Relaxed structures: Fm-3m Al(100) on I4/mmm ZrAl3(001)

2 cells of Al(100) on 1 of ZrAl3(001), with [010] along [010]; the film is strained by +0.4% and +0.4% in the plane and −0.4% along its normal. The learned potential PET-MAD placed the film on the substrate, for up to three pairs of terminations. DFT then relaxed up to 6 Å on each side of the interface, with the rest of the substrate held and the rest of the film rigid, and the same atoms of each slab alone.

The interface (24 Al and 4 Zr atoms), relaxed in r2SCAN+rVV10:
28
Lattice="3.994 0 0 0 3.994 0 0 0 40.32" pbc="T T F"
Al 3.988 1.996 6.67
Al 1.994 3.993 6.671
Al 3.989 0 8.775
Zr 1.993 1.996 8.87
Al 1.994 0 10.904
Al 3.991 1.996 10.905
Zr 1.997 1.997 12.923
Al 0 0 13.035
Al 1.997 0 15.176
Al 0 1.997 15.176
Al 1.998 1.998 17.306
Zr 0.001 0.001 17.428
Al 1.998 0.002 19.448
Al 0.001 1.999 19.448
Zr 0.002 0.003 21.504
Al 1.999 2 21.564
Al 1.999 0.004 23.681
Al 0.002 2.001 23.681
Al 2 2.002 25.645
Al 0.004 0.005 25.704
Al 2.001 0.005 27.686
Al 0.004 2.002 27.686
Al 0.004 0.006 29.736
Al 2.001 2.003 29.736
Al 2.001 0.005 31.743
Al 0.004 2.002 31.743
Al 0.005 0.003 33.766
Al 2.002 2 33.766

The slab of I4/mmm ZrAl3(001) alone (12 Al and 4 Zr atoms), relaxed in r2SCAN+rVV10:
16
Lattice="3.994 0 0 0 3.994 0 0 0 28" pbc="T T F"
Al 3.988 1.996 6.54
Al 1.994 3.993 6.541
Al 3.989 0 8.645
Zr 1.993 1.996 8.74
Al 1.994 0 10.774
Al 3.991 1.996 10.775
Zr 1.997 1.997 12.793
Al 0 0 12.905
Al 1.997 0 15.046
Al 0 1.997 15.046
Al 1.997 1.997 17.231
Zr 0 0 17.317
Al 1.997 0 19.365
Al 0 1.997 19.365
Zr 0 0 21.34
Al 1.997 1.997 21.474

The strained slab of Fm-3m Al(100) alone (12 Al atoms), relaxed in r2SCAN+rVV10:
12
Lattice="3.994 0 0 0 3.994 0 0 0 24" pbc="T T F"
Al 2.004 0.009 6.92
Al 0.007 2.006 6.92
Al 0.007 0.009 8.924
Al 2.004 2.006 8.924
Al 2.004 0.009 10.924
Al 0.007 2.006 10.924
Al 0.006 0.009 13.007
Al 2.003 2.006 13.007
Al 2.003 0.008 15.014
Al 0.006 2.005 15.014
Al 0.007 0.007 17.036
Al 2.004 2.004 17.036

The interface (24 Al and 4 Zr atoms), relaxed in r2SCAN+rVV10:
28
Lattice="3.994 0 0 0 3.994 0 0 0 40.32" pbc="T T F"
Al 1.994 1.998 6.729
Zr 3.993 3.992 6.902
Al 1.998 0.001 8.856
Al 0 1.996 8.856
Zr 0.004 3.992 10.873
Al 2 1.995 11.042
Al 1.997 0 13.132
Al 0 1.997 13.132
Al 0 0 15.273
Zr 1.997 1.997 15.385
Al 1.998 0.001 17.417
Al 0.001 1.998 17.417
Al 0.002 0.002 19.53
Zr 1.999 1.999 19.472
Al 2 0.003 21.665
Al 0.003 2 21.665
Al 0.005 0.004 23.675
Al 2.002 2.002 23.772
Al 2.003 0.005 25.746
Al 0.006 2.002 25.746
Al 0.007 0.006 27.762
Al 2.004 2.003 27.77
Al 2.004 0.006 29.842
Al 0.007 2.003 29.842
Al 0.007 0.005 31.849
Al 2.004 2.002 31.849
Al 2.005 0.004 33.872
Al 0.008 2.001 33.872

The slab of I4/mmm ZrAl3(001) alone (12 Al and 4 Zr atoms), relaxed in r2SCAN+rVV10:
16
Lattice="3.994 0 0 0 3.994 0 0 0 28" pbc="T T F"
Al 1.994 1.998 6.544
Zr 3.993 3.992 6.716
Al 1.998 0.001 8.671
Al 0 1.996 8.671
Zr 0.004 3.992 10.687
Al 2 1.995 10.856
Al 1.997 0 12.946
Al 0 1.997 12.946
Al 0 0 15.087
Zr 1.997 1.997 15.199
Al 1.997 0 17.22
Al 0 1.997 17.22
Al 0.001 0 19.345
Zr 1.998 1.997 19.293
Al 0.001 1.996 21.442
Al 1.998 3.993 21.442
